Relaxed structures: CuIn4AlSe8

In CuIn4AlSe8, every Se atom was replaced by S or Te. Each began in the structure of CuIn4AlSe8, and the atoms and the lattice relaxed within its symmetry.

CuIn4AlSe8 (P-42m), relaxed in r2SCAN+D3(BJ)-ATM (our DFT code):
{"group": "P-42m", "cell": {"a": 5.798, "c": 11.24}, "sites": [["Al", "1b", 0.5, 0.5, 0.5], ["Cu", "1a", 0, 0, 0], ["In", "4m", 0, 0.5, 0.245], ["Se", "4n", 0.2447, 0.2447, 0.3949], ["Se", "4n", 0.255, 0.255, 0.8916]]}

CuIn4AlSe8 (P-42m), relaxed in HISS+SOC (our DFT code):
{"group": "P-42m", "cell": {"a": 5.798, "c": 11.317}, "sites": [["Al", "1b", 0.5, 0.5, 0.5], ["Cu", "1a", 0, 0, 0], ["In", "4m", 0, 0.5, 0.2472], ["Se", "4n", 0.2474, 0.2474, 0.3939], ["Se", "4n", 0.2541, 0.2541, 0.8853]]}

CuIn4AlS8 (P-42m), relaxed in PBEsol (our DFT code):
{"group": "P-42m", "cell": {"a": 5.568, "c": 10.598}, "sites": [["Al", "1b", 0.5, 0.5, 0.5], ["Cu", "1a", 0, 0, 0], ["In", "4m", 0, 0.5, 0.245], ["S", "4n", 0.2492, 0.2492, 0.3948], ["S", "4n", 0.2494, 0.2494, 0.8907]]}

CuIn4AlS8 (P-42m), relaxed in r2SCAN (our DFT code):
{"group": "P-42m", "cell": {"a": 5.621, "c": 10.728}, "sites": [["Al", "1b", 0.5, 0.5, 0.5], ["Cu", "1a", 0, 0, 0], ["In", "4m", 0, 0.5, 0.2458], ["S", "4n", 0.2458, 0.2458, 0.8861], ["S", "4n", 0.2545, 0.2545, 0.3929]]}

CuIn4AlS8 (P-42m), relaxed in r2SCAN+D3(BJ)-ATM (our DFT code):
{"group": "P-42m", "cell": {"a": 5.588, "c": 10.653}, "sites": [["Al", "1b", 0.5, 0.5, 0.5], ["Cu", "1a", 0, 0, 0], ["In", "4m", 0, 0.5, 0.2454], ["S", "4n", 0.2486, 0.2486, 0.8879], ["S", "4n", 0.2525, 0.2525, 0.3937]]}

CuIn4AlS8 (P-42m), relaxed in HISS+SOC (our DFT code):
{"group": "P-42m", "cell": {"a": 5.591, "c": 10.754}, "sites": [["Al", "1b", 0.5, 0.5, 0.5], ["Cu", "1a", 0, 0, 0], ["In", "4m", 0, 0.5, 0.248], ["S", "4n", 0.2464, 0.2464, 0.8802], ["S", "4n", 0.256, 0.256, 0.3923]]}

CuIn4AlTe8 (P-42m), relaxed in HSE06 (our DFT code):
{"group": "P-42m", "cell": {"a": 6.258, "c": 12.293}, "sites": [["Al", "1b", 0.5, 0.5, 0.5], ["Cu", "1a", 0, 0, 0], ["In", "4m", 0, 0.5, 0.2451], ["Te", "4n", 0.2418, 0.2418, 0.3927], ["Te", "4n", 0.2547, 0.2547, 0.8908]]}

CuIn4AlTe8 (P-42m), relaxed in r2SCAN+D3(BJ)-ATM (our DFT code):
{"group": "P-42m", "cell": {"a": 6.219, "c": 12.207}, "sites": [["Al", "1b", 0.5, 0.5, 0.5], ["Cu", "1a", 0, 0, 0], ["In", "4m", 0, 0.5, 0.2437], ["Te", "4n", 0.2395, 0.2395, 0.3929], ["Te", "4n", 0.2553, 0.2553, 0.8946]]}

CuIn4AlTe8 (P-42m), relaxed in HISS+SOC (our DFT code):
{"group": "P-42m", "cell": {"a": 6.217, "c": 12.254}, "sites": [["Al", "1b", 0.5, 0.5, 0.5], ["Cu", "1a", 0, 0, 0], ["In", "4m", 0, 0.5, 0.2453], ["Te", "4n", 0.2415, 0.2415, 0.3921], ["Te", "4n", 0.2554, 0.2554, 0.8898]]}

CuIn4AlTe8 (P-42m), relaxed in LDA (CP2K):
{"group": "P-42m", "cell": {"a": 6.129, "c": 12.054}, "sites": [["Al", "1b", 0.5, 0.5, 0.5], ["Cu", "1a", 0, 0, 0], ["In", "4m", 0, 0.5, 0.2437], ["Te", "4n", 0.2342, 0.2342, 0.3951], ["Te", "4n", 0.2595, 0.2595, 0.8978]]}

CuIn4AlS8 (P-42m), held on the lattice of CuIn4AlSe8, relaxed in HSE06 (our DFT code):
{"group": "P-42m", "cell": {"a": 5.84, "c": 11.376}, "sites": [["Al", "1b", 0.5, 0.5, 0.5], ["Cu", "1a", 0, 0, 0], ["In", "4m", 0, 0.5, 0.253], ["S", "4n", 0.2277, 0.2277, 0.8662], ["S", "4n", 0.2691, 0.2691, 0.3889]]}

CuIn4AlS8 (P-42m), held on the lattice of CuIn4AlSe8, relaxed in PBEsol (our DFT code):
{"group": "P-42m", "cell": {"a": 5.775, "c": 11.146}, "sites": [["Al", "1b", 0.5, 0.5, 0.5], ["Cu", "1a", 0, 0, 0], ["In", "4m", 0, 0.5, 0.248], ["S", "4n", 0.23, 0.23, 0.878], ["S", "4n", 0.2638, 0.2638, 0.3889]]}

CuIn4AlS8 (P-42m), held on the lattice of CuIn4AlSe8, relaxed in r2SCAN (our DFT code):
{"group": "P-42m", "cell": {"a": 5.834, "c": 11.313}, "sites": [["Al", "1b", 0.5, 0.5, 0.5], ["Cu", "1a", 0, 0, 0], ["In", "4m", 0, 0.5, 0.2497], ["S", "4n", 0.2273, 0.2273, 0.8726], ["S", "4n", 0.2685, 0.2685, 0.388]]}

CuIn4AlS8 (P-42m), held on the lattice of CuIn4AlSe8, relaxed in r2SCAN+D3(BJ)-ATM (our DFT code):
{"group": "P-42m", "cell": {"a": 5.798, "c": 11.24}, "sites": [["Al", "1b", 0.5, 0.5, 0.5], ["Cu", "1a", 0, 0, 0], ["In", "4m", 0, 0.5, 0.2491], ["S", "4n", 0.2301, 0.2301, 0.8746], ["S", "4n", 0.2663, 0.2663, 0.3887]]}

CuIn4AlS8 (P-42m), held on the lattice of CuIn4AlSe8, relaxed in HISS+SOC (our DFT code):
{"group": "P-42m", "cell": {"a": 5.798, "c": 11.32}, "sites": [["Al", "1b", 0.5, 0.5, 0.5], ["Cu", "1a", 0, 0, 0], ["In", "4m", 0, 0.5, 0.2537], ["S", "4n", 0.2281, 0.2281, 0.8643], ["S", "4n", 0.2691, 0.2691, 0.3886]]}
